Relaxed surfaces of BaAl2C2 (P21/m)

Miller indices refer to the conventional cell with roughly a = 7.3 Å, b = 3.6 Å, c = 6.5 Å, beta = 106.3°. A slab's termination, or an adsorbate's site, needn't be the most stable one. Unless it was free, the lattice is the bulk crystal's, which may come from another functional.

A (001) slab (12 Al, 6 Ba and 12 C atoms), relaxed in r2SCAN:
30
Lattice="3.7202 0 0 0 7.2036 0 0 0 33.5841" pbc="T T F"
Ba 2.79 6.425 8.163
C 0.93 0.833 9.743
C 0.93 4.648 9.777
Al 0.93 2.73 10.465
Al 2.79 4.528 10.641
Al 2.79 0.965 10.721
Al 0.93 6.365 10.868
C 2.79 2.759 11.559
C 2.79 6.326 11.682
Ba 0.93 4.329 13.447
Ba 2.79 0.807 14.027
C 0.93 2.566 15.836
C 0.93 6.2 15.866
Al 2.79 6.161 16.714
Al 2.79 2.604 16.769
Al 0.93 4.362 16.815
Al 0.93 0.806 16.87
C 2.79 0.766 17.718
C 2.79 4.4 17.749
Ba 0.93 6.159 19.557
Ba 2.79 2.637 20.138
C 0.93 0.64 21.902
C 0.93 4.207 22.025
Al 2.79 0.601 22.717
Al 0.93 2.438 22.944
Al 0.93 6.001 22.863
Al 2.79 4.236 23.119
C 2.79 2.318 23.808
C 2.79 6.133 23.841
Ba 0.93 0.541 25.421

A (10-2) slab (16 Al, 8 Ba and 16 C atoms), relaxed in r2SCAN:
40
Lattice="3.7202 0 0 0 14.0563 0 0 0 29.3964" pbc="T T F"
Ba 2.79 11.674 8.246
C 0.93 9.275 8.971
Al 0.93 7.22 9.073
Al 2.79 8.868 9.642
C 2.79 6.826 9.732
C 0.93 12.438 10.3
Al 0.93 10.452 10.65
Ba 2.79 4.189 10.952
Al 2.79 12.149 11.288
C 2.79 10.076 11.375
Al 0.93 13.902 11.719
C 0.93 1.88 11.871
Ba 0.93 7.675 12.264
Al 2.79 1.433 12.592
C 2.79 13.482 12.744
C 0.93 5.041 13.429
Al 0.93 3.004 13.562
Al 2.79 4.668 14.235
C 2.79 2.607 14.303
Ba 2.79 10.725 14.338
Ba 0.93 0.108 15.058
C 0.93 8.226 15.093
Al 0.93 6.165 15.161
Al 2.79 7.829 15.834
C 2.79 5.792 15.967
C 0.93 11.408 16.653
Al 0.93 9.4 16.805
Ba 2.79 3.158 17.132
C 2.79 8.953 17.525
Al 2.79 10.988 17.677
C 0.93 0.757 18.021
Al 0.93 12.74 18.108
Ba 0.93 6.644 18.445
Al 2.79 0.381 18.746
C 2.79 12.451 19.096
C 0.93 4.007 19.665
Al 0.93 1.965 19.755
Al 2.79 3.613 20.324
C 2.79 1.558 20.425
Ba 0.93 13.215 21.151

A (011) slab (16 Al, 8 Ba and 16 C atoms), relaxed in r2SCAN:
40
Lattice="7.2036 0 0 1.7415 7.1415 0 0 0 27.1768" pbc="T T F"
Ba 6.296 5.121 7.764
Al 0.898 1.383 8.184
Al 4.509 1.439 8.158
C 2.731 0.638 8.513
C 6.28 0.609 8.514
C 0.879 3.21 9.136
C 4.53 3.207 9.161
Al 2.691 2.414 9.632
Ba 2.67 5.631 9.557
Al 6.32 2.39 9.677
Ba 4.514 0 11.119
Al 0.876 3.42 11.213
Al 4.53 3.447 11.203
C 2.712 2.619 11.675
C 6.292 2.56 11.739
C 4.5 5.139 12.326
C 8.11 5.175 12.291
Al 2.681 4.31 12.822
Al 6.326 4.316 12.83
Ba 0.92 0.545 12.863
Ba 4.542 2.004 14.314
Al 8.082 5.374 14.346
Al 4.522 5.38 14.355
C 6.297 4.515 14.886
C 2.704 4.551 14.85
C 8.115 7.129 15.438
C 4.492 7.071 15.501
Al 2.673 6.243 15.974
Al 6.327 6.27 15.964
Ba 0.948 2.549 16.058
Al 2.772 0.134 17.545
Al 6.346 0.158 17.5
Ba 4.534 4.059 17.62
C 2.674 6.483 18.016
C 6.324 6.479 18.041
C 2.732 1.91 18.664
C 6.386 1.939 18.662
Al 0.953 1.109 19.018
Al 4.564 1.165 18.992
Ba 8.111 4.568 19.413

A (10-1) slab (12 Al, 6 Ba and 12 C atoms), relaxed in r2SCAN:
30
Lattice="3.7202 0 0 0 8.1851 0 0 0 30.5334" pbc="T T F"
Al 0.93 3.851 8.049
C 2.79 3.23 8.556
Ba 2.79 0.273 8.706
C 0.93 5.805 8.684
Al 2.79 5.212 9.157
Al 0.93 6.317 10.661
Ba 0.93 3.081 11.115
C 0.93 0.111 11.231
C 2.79 5.685 11.215
Al 2.79 7.63 11.887
Al 0.93 0.557 13.253
C 2.79 8.087 13.887
C 0.93 2.494 13.993
Ba 2.79 5.12 14.102
Al 2.79 1.844 14.527
Al 0.93 2.964 16.006
Ba 0.93 7.872 16.432
C 2.79 2.313 16.54
C 0.93 4.905 16.647
Al 2.79 4.25 17.28
Al 0.93 5.362 18.646
C 2.79 4.696 19.303
C 0.93 7.307 19.319
Ba 2.79 1.726 19.418
Al 2.79 6.675 19.873
Al 0.93 7.78 21.376
Ba 0.93 4.535 21.828
C 2.79 7.187 21.849
C 0.93 1.577 21.977
Al 2.79 0.956 22.484
